Relaxed point defects in Ta3ZnN (Cmcm)

Each is one defect in a periodic cell, named by the atoms that it adds and removes. Nearby atoms may have rearranged, and its site needn't be the most stable one. Unless it was free, the lattice is the bulk crystal's, which may come from another functional.

One interstitial He atom (HeN10Ta30Zn10), relaxed in r2SCAN with the lattice free:
51
Lattice="7.9816 -5.3776 -0.0119 7.9817 5.3779 0.0101 1.5953 -5.3586 8.3004" pbc="T T T"
Ta 4.825 -1.466 0.354
Ta 7.993 -1.473 0.402
Ta 11.176 -1.467 0.362
Ta 6.392 3.89 0.393
Ta 9.612 3.891 0.384
Ta 8.004 -4.964 1.998
Zn 6.38 -2.813 2.048
Zn 9.612 -2.807 2.047
Ta 3.218 0.473 2.039
Ta 9.614 0.544 2.032
Ta 12.779 0.467 2.037
Ta 6.389 0.555 2.031
Zn 3.254 -2.758 2.054
Zn 12.747 -2.759 2.052
Zn 8.007 2.623 2.063
Ta 7.997 -1.248 3.596
Ta 9.61 -6.852 3.712
Ta 11.172 -1.462 3.745
Ta 14.378 -1.476 3.719
Ta 4.829 -1.46 3.752
He 7.997 -3.106 3.911
N 11.234 -5.401 4.11
N 7.997 -5.349 4.083
N 6.375 0.04 4.134
N 9.627 0.036 4.136
N 12.746 -0.029 4.12
Ta 3.178 -3.905 4.54
Ta 12.821 -3.902 4.532
Ta 6.257 -4.005 4.577
Ta 9.731 -4.004 4.573
Ta 8.005 1.461 4.571
Zn 9.583 -7.947 6.211
Ta 4.797 -5.903 6.205
Ta 11.204 -5.88 6.21
Ta 7.998 -5.835 6.173
Zn 4.783 -2.596 6.222
Zn 7.993 -2.617 6.23
Zn 11.211 -2.609 6.218
Zn 14.407 -2.585 6.212
Ta 6.409 -0.521 6.21
Ta 9.589 -0.544 6.205
Ta 8.004 -9.301 7.865
Ta 11.173 -9.295 7.867
Ta 6.388 -3.91 7.875
Ta 9.605 -3.914 7.876
Ta 12.811 -3.908 7.879
N 9.595 -0.019 8.243
N 4.798 -5.373 8.262
N 8.002 -5.366 8.274
N 11.193 -5.365 8.277
N 14.39 -5.383 8.261

Cu in place of one Ta atom (CuN12Ta35Zn12), relaxed in r2SCAN:
60
Lattice="-9.4733 0 0 0 -10.7832 0 4.7367 5.3916 8.3126" pbc="T T T"
N -7.888 -5.361 0.022
N -1.586 -5.361 0.022
N -4.737 -5.427 0.06
Ta 0 -6.789 0.365
Ta -7.919 -1.43 0.385
Ta -4.737 -1.417 0.385
Ta -1.555 -1.43 0.385
Ta -6.361 -6.894 0.495
Ta -3.113 -6.894 0.495
Zn -8.137 -8.321 2.078
Zn -1.336 -8.321 2.078
Zn -4.737 -8.241 2.078
Ta -4.737 -4.863 2.078
Ta -7.907 -4.806 2.078
Ta -1.567 -4.806 2.078
Zn -6.306 -2.724 2.078
Zn -3.168 -2.724 2.078
Zn 0 -2.725 2.078
Cu 0 0.235 2.078
Ta -6.379 0.522 2.078
Ta -3.094 0.522 2.078
Ta -6.361 -6.894 3.662
Ta -3.113 -6.894 3.662
Ta 0 -6.789 3.792
Ta -4.737 -1.417 3.771
Ta -1.555 -1.43 3.771
Ta 1.555 -1.43 3.771
N -4.737 -5.427 4.097
N -1.586 -5.361 4.134
N 1.586 -5.361 4.134
N -6.322 0.018 4.163
N -3.151 0.018 4.163
N 0 -0.019 4.344
Ta -6.293 -3.926 4.543
Ta -3.18 -3.926 4.543
Ta 0 -3.872 4.583
Ta -1.528 1.425 4.556
Ta 1.528 1.425 4.556
Ta -4.737 1.493 4.57
Ta -4.737 -6.021 6.102
Ta -1.589 -5.851 6.222
Ta 1.589 -5.851 6.222
Zn -4.737 -2.574 6.228
Ta -3.148 -0.46 6.247
Ta 3.148 -0.46 6.247
Zn -3.077 2.762 6.213
Zn 0 2.817 6.241
Zn 3.077 2.762 6.213
Zn -1.659 -2.63 6.256
Zn 1.659 -2.63 6.256
Ta 0 -0.629 6.367
Ta -3.209 -3.966 7.913
Ta 3.209 -3.966 7.913
Ta 0 -3.898 7.899
Ta -4.737 1.52 7.886
Ta -1.556 1.466 7.926
Ta 1.556 1.466 7.926
N -4.737 -5.41 8.125
N -1.585 -5.374 8.306
N 1.585 -5.374 8.306

Cu in place of one Zn atom (CuN12Ta36Zn11), relaxed in r2SCAN:
60
Lattice="-9.4733 0 0 0 -10.7832 0 4.7367 5.3916 8.3126" pbc="T T T"
N -7.896 -5.387 0.002
N -1.578 -5.387 0.002
N -6.319 -0.006 0.003
N -3.154 -0.006 0.003
N 0 -0.003 0.004
Ta -6.318 -6.86 0.399
Ta -3.155 -6.86 0.399
Ta 0 -6.857 0.402
Ta -7.908 -1.48 0.409
Ta -4.737 -1.47 0.401
Ta -1.566 -1.48 0.409
Zn -7.896 -8.17 2.078
Zn -4.737 -8.165 2.078
Zn -1.578 -8.17 2.078
Ta -7.907 -4.86 2.078
Ta -4.737 -4.881 2.078
Ta -1.566 -4.86 2.078
Zn -6.316 -2.776 2.078
Zn -3.157 -2.776 2.078
Cu 0 -2.762 2.078
Ta -6.315 0.511 2.078
Ta -3.159 0.511 2.078
Ta 0 0.51 2.078
Ta -1.566 -1.48 3.747
Ta 1.566 -1.48 3.747
Ta -6.318 -6.86 3.757
Ta -3.155 -6.86 3.757
Ta 0 -6.857 3.754
Ta -4.737 -1.47 3.755
N -4.737 -5.392 4.159
N -1.578 -5.387 4.154
N 1.578 -5.387 4.154
N -6.319 -0.006 4.153
N -3.154 -0.006 4.153
N 0 -0.003 4.152
Ta -6.316 -3.921 4.554
Ta -3.157 -3.921 4.554
Ta 0 -3.919 4.558
Ta -4.737 1.468 4.554
Ta -1.578 1.467 4.555
Ta 1.578 1.467 4.555
Ta -4.737 -5.905 6.237
Ta -1.58 -5.902 6.236
Ta 1.58 -5.902 6.236
Zn -4.737 -2.614 6.236
Zn -1.58 -2.617 6.237
Zn 1.58 -2.617 6.237
Ta -3.157 -0.51 6.233
Ta 0 -0.514 6.232
Ta 3.157 -0.51 6.233
Zn -3.157 2.775 6.232
Zn 0 2.778 6.233
Zn 3.157 2.775 6.232
Ta -3.159 -3.925 7.914
Ta 0 -3.924 7.915
Ta 3.159 -3.925 7.914
Ta -4.737 1.472 7.911
Ta -1.58 1.47 7.914
Ta 1.58 1.47 7.914
N 0 0 8.31

Cu in place of one N atom (CuN11Ta36Zn12), relaxed in r2SCAN:
60
Lattice="-9.4733 0 0 0 -10.7832 0 4.7367 5.3916 8.3126" pbc="T T T"
Cu -9.469 -10.78 0.001
N -6.283 -10.781 0.002
N -3.182 -10.781 0.002
N -7.888 -5.389 0.002
N -4.732 -5.389 0.001
N -1.577 -5.389 0.002
Ta -6.307 -6.841 0.383
Ta -3.158 -6.841 0.383
Ta 0.004 -6.839 0.449
Ta -7.722 -1.553 0.447
Ta -1.743 -1.553 0.447
Ta -4.732 -1.469 0.391
Zn 0.004 -2.738 2.038
Zn -7.853 -8.152 2.066
Zn -4.732 -8.154 2.079
Zn -1.613 -8.152 2.066
Ta -7.889 -4.855 2.077
Ta -4.732 -4.95 2.077
Ta -1.576 -4.855 2.077
Zn -6.217 -2.82 2.13
Zn -3.248 -2.82 2.131
Ta -6.308 0.514 2.091
Ta -3.157 0.514 2.092
Ta 0.004 0.61 2.264
Ta 0.004 -6.878 3.726
Ta -1.587 -1.482 3.734
Ta 1.595 -1.482 3.734
Ta -6.326 -6.868 3.754
Ta -3.139 -6.868 3.754
Ta -4.733 -1.443 3.814
N -4.732 -5.356 4.108
N -1.577 -5.399 4.146
N 1.586 -5.399 4.146
N -6.314 0.012 4.17
N -3.151 0.012 4.17
N 0.004 -0.031 4.207
Ta 0.004 -3.944 4.502
Ta -6.323 -3.906 4.581
Ta -3.142 -3.906 4.582
Ta -4.733 1.491 4.59
Ta -1.59 1.481 4.561
Ta 1.598 1.481 4.561
Ta -4.732 -5.998 6.051
Ta -1.571 -5.901 6.224
Ta 1.58 -5.901 6.224
Zn -1.482 -2.567 6.185
Zn 1.49 -2.567 6.185
Ta -3.153 -0.531 6.239
Ta 3.161 -0.53 6.239
Ta 0.004 -0.439 6.238
Zn -3.115 2.764 6.25
Zn 0.004 2.767 6.237
Zn 3.124 2.764 6.25
Zn -4.733 -2.648 6.278
Ta 0.004 -3.918 7.924
Ta -2.985 -3.833 7.868
Ta 2.993 -3.833 7.869
Ta -4.733 1.453 7.867
Ta -1.571 1.454 7.933
Ta 1.579 1.454 7.933
